Relaxed crystal structures

Sr2CeTaO6 (C2/m), relaxed in r2SCAN+U:
{"group": "C2/m", "cell": {"a": 10.176, "b": 5.951, "c": 5.991, "beta": 124.32}, "sites": [["Sr", "4i", 0.2461, 0, 0.7268], ["Ce", "2a", 0, 0, 0], ["Ta", "2d", 0, 0.5, 0.5], ["O", "4i", 0.2756, 0, 0.1715], ["O", "8j", 0.06, 0.2656, 0.3344]]}

Ce4Mn4O11 (Pm), relaxed in r2SCAN+U:
{"group": "Pm", "cell": {"a": 5.525, "b": 7.918, "c": 5.708, "beta": 90.32}, "sites": [["Ce", "1a", 0, 0, 0], ["Ce", "1a", 0.4735, 0, 0.5038], ["Ce", "1b", 0.4936, 0.5, 0.5893], ["Ce", "1b", 0.9559, 0.5, 0.1062], ["Mn", "2c", 0.484, 0.2421, 0.045], ["Mn", "2c", 0.9804, 0.2513, 0.5481], ["O", "1a", 0.5912, 0, 0.0883], ["O", "1a", 0.8834, 0, 0.5807], ["O", "1b", 0.0795, 0.5, 0.5175], ["O", "2c", 0.1965, 0.2095, 0.2346], ["O", "2c", 0.2902, 0.2075, 0.7657], ["O", "2c", 0.6691, 0.3136, 0.3201], ["O", "2c", 0.7497, 0.313, 0.851]]}

CsCeMnO3 (Cmcm), relaxed in r2SCAN+U:
{"group": "Cmcm", "cell": {"a": 3.739, "b": 13.308, "c": 9.816}, "sites": [["Cs", "4c", 0, 0.2718, 0.25], ["Ce", "4a", 0, 0, 0], ["Mn", "4c", 0, 0.5462, 0.25], ["O", "4c", 0, 0.969, 0.25], ["O", "8f", 0, 0.397, 0.5637]]}

K2CeMnO4 (P2/m), relaxed in r2SCAN+U:
{"group": "P2/m", "cell": {"a": 5.725, "b": 3.518, "c": 6.457, "beta": 107.45}, "sites": [["K", "1a", 0, 0, 0], ["K", "1e", 0.5, 0.5, 0], ["Ce", "1f", 0, 0.5, 0.5], ["Mn", "1g", 0.5, 0, 0.5], ["O", "2m", 0.2295, 0, 0.6899], ["O", "2n", 0.2634, 0.5, 0.3134]]}

CeMn2SnO6 (R3), relaxed in r2SCAN+U:
{"group": "R3", "cell": {"a": 5.501, "c": 14.687}, "sites": [["Ce", "3a", 0, 0, 0], ["Mn", "3a", 0, 0, 0.2157], ["Mn", "3a", 0, 0, 0.7224], ["Sn", "3a", 0, 0, 0.5074], ["O", "9b", 0.0103, 0.3643, 0.7742], ["O", "9b", 0.0473, 0.6725, 0.2684]]}

Ba2CeMnO5 (Imma), relaxed in r2SCAN+U:
{"group": "Imma", "cell": {"a": 6.143, "b": 16.23, "c": 6.237}, "sites": [["Ba", "8h", 0, 0.1334, 0.486], ["Ce", "4a", 0, 0, 0], ["Mn", "4e", 0, 0.25, 0.0334], ["O", "4c", 0.25, 0.25, 0.25], ["O", "8g", 0.25, 0.0272, 0.25], ["O", "8h", 0, 0.1357, 0.9106]]}

Ba2LuInO5 (Ima2), no spin, relaxed in r2SCAN+U:
{"group": "Ima2", "cell": {"a": 16.437, "b": 6.272, "c": 6.11}, "sites": [["Ba", "8c", 0.1096, 0.0157, 0.5], ["Lu", "4a", 0, 0, 0.0051], ["In", "4b", 0.25, 0.9368, 0.9769], ["O", "8c", 0.9893, 0.2545, 0.2515], ["O", "8c", 0.1373, 0.0619, 0.0268], ["O", "4b", 0.25, 0.8547, 0.6438]]}

Ba2CeMnO5 (Pnma), relaxed in r2SCAN+U:
{"group": "Pnma", "cell": {"a": 6.167, "b": 16.25, "c": 6.206}, "sites": [["Ba", "8d", 0.025, 0.133, 0.4887], ["Ce", "4a", 0, 0, 0], ["Mn", "4c", 0.0114, 0.25, 0.036], ["O", "4c", 0.2753, 0.25, 0.2318], ["O", "8d", 0.2849, 0.0238, 0.2162], ["O", "8d", -0.0152, 0.1356, 0.9146]]}

Ba2CeMnO5 (Pnma), relaxed in HSE06:
{"group": "Pnma", "cell": {"a": 6.16, "b": 16.167, "c": 6.18}, "sites": [["Ba", "8d", 0.0251, 0.1325, 0.4887], ["Ce", "4a", 0, 0, 0], ["Mn", "4c", 0.0111, 0.25, 0.0377], ["O", "4c", 0.2784, 0.25, 0.2275], ["O", "8d", 0.283, 0.0235, 0.2182], ["O", "8d", -0.017, 0.1349, 0.9148]]}
